Relaxed structures: Im-3m Nb(110) on P4/mcc NbTe4(110)

8 cells of Nb(110) on 1 of NbTe4(110), with [001] along [001]; the film is strained by +4.6% and −0.6% in the plane and −2.6% along its normal. The learned potential PET-MAD placed the film on the substrate, for up to three pairs of terminations. DFT then relaxed up to 6 Å on each side of the interface, with the rest of the substrate held and the rest of the film rigid, and the same atoms of each slab alone.

The interface (Nb46Te24), relaxed in r2SCAN+rVV10:
70
Lattice="6.8945 0 0 0 9.2626 0 0 0 38.4" pbc="T T F"
Te 3.449 0.589 7.183
Te 0.001 8.68 7.19
Te 0.004 1.968 8.169
Te 3.446 7.304 8.171
Nb 1.727 0.001 9.418
Nb 5.176 0.002 9.417
Te 3.448 2.227 10.098
Te 0.002 7.031 10.103
Te 6.893 0.85 11.59
Te 3.449 8.408 11.594
Te 6.893 3.738 11.668
Te 3.445 5.525 11.668
Te 3.447 2.468 13.012
Te 0 6.794 13.012
Nb 1.724 4.631 13.861
Nb 5.171 4.631 13.861
Te 0 2.468 14.709
Te 3.447 6.794 14.709
Te 3.447 3.795 16.023
Te 0 5.548 16
Te 0.001 8.456 16.365
Te 3.448 0.782 16.644
Te 0.001 2.315 17.559
Te 3.448 7.39 17.938
Nb 1.456 9.25 18.667
Nb 5.441 9.25 18.667
Te 0.002 6.798 19.68
Te 3.45 5.139 20.033
Te 3.449 1.488 20.106
Te 0.002 1.685 20.412
Nb 3.45 8.184 21.93
Nb 1.677 5.965 22.029
Nb 5.223 5.965 22.029
Nb 0.002 8.361 22.041
Nb 3.449 3.531 22.296
Nb 0.003 3.758 22.317
Nb 1.794 1.226 22.398
Nb 5.105 1.226 22.399
Nb 0.004 6.003 24.421
Nb 3.452 5.984 24.415
Nb 1.731 3.684 24.486
Nb 5.172 3.683 24.486
Nb 1.73 8.188 24.45
Nb 5.173 8.188 24.45
Nb 0.004 1.286 24.563
Nb 3.451 1.252 24.579
Nb 1.73 1.308 26.701
Nb 5.177 1.308 26.701
Nb 0.006 3.623 26.701
Nb 3.453 3.623 26.701
Nb 1.73 5.939 26.701
Nb 5.177 5.939 26.701
Nb 0.006 8.255 26.701
Nb 3.453 8.255 26.701
Nb 0.004 1.309 29.001
Nb 3.452 1.309 29.001
Nb 1.728 3.625 29.001
Nb 5.175 3.625 29.001
Nb 0.004 5.941 29.001
Nb 3.452 5.941 29.001
Nb 1.728 8.256 29.001
Nb 5.175 8.256 29.001
Nb 1.722 1.313 31.174
Nb 5.169 1.313 31.174
Nb 3.445 3.629 31.174
Nb 6.893 3.629 31.174
Nb 1.722 5.944 31.174
Nb 5.169 5.944 31.174
Nb 3.445 8.26 31.174
Nb 6.893 8.26 31.174

The strained slab of Im-3m Nb(110) alone (Nb40), relaxed in r2SCAN+rVV10:
40
Lattice="6.8945 0 0 0 9.2626 0 0 0 22.4" pbc="T T F"
Nb 1.708 1.251 6.724
Nb 5.154 1.252 6.724
Nb 3.431 3.568 6.723
Nb 6.878 3.565 6.723
Nb 1.707 5.883 6.724
Nb 5.156 5.883 6.724
Nb 3.431 8.197 6.724
Nb 6.88 8.195 6.724
Nb 0.003 1.247 8.902
Nb 3.45 1.247 8.903
Nb 1.726 3.562 8.903
Nb 5.173 3.562 8.903
Nb 0.003 5.878 8.904
Nb 3.45 5.878 8.903
Nb 1.727 8.194 8.903
Nb 5.174 8.194 8.903
Nb 1.738 1.244 11.204
Nb 5.185 1.244 11.204
Nb 0.015 3.56 11.204
Nb 3.462 3.56 11.204
Nb 1.738 5.876 11.204
Nb 5.185 5.876 11.204
Nb 0.015 8.191 11.204
Nb 3.462 8.191 11.204
Nb 0.013 1.246 13.504
Nb 3.46 1.246 13.504
Nb 1.737 3.562 13.504
Nb 5.184 3.562 13.504
Nb 0.013 5.878 13.504
Nb 3.46 5.878 13.504
Nb 1.737 8.193 13.504
Nb 5.184 8.193 13.504
Nb 1.73 1.25 15.677
Nb 5.178 1.25 15.677
Nb 0.007 3.566 15.677
Nb 3.454 3.566 15.677
Nb 1.73 5.881 15.677
Nb 5.178 5.881 15.677
Nb 0.007 8.197 15.677
Nb 3.454 8.197 15.677
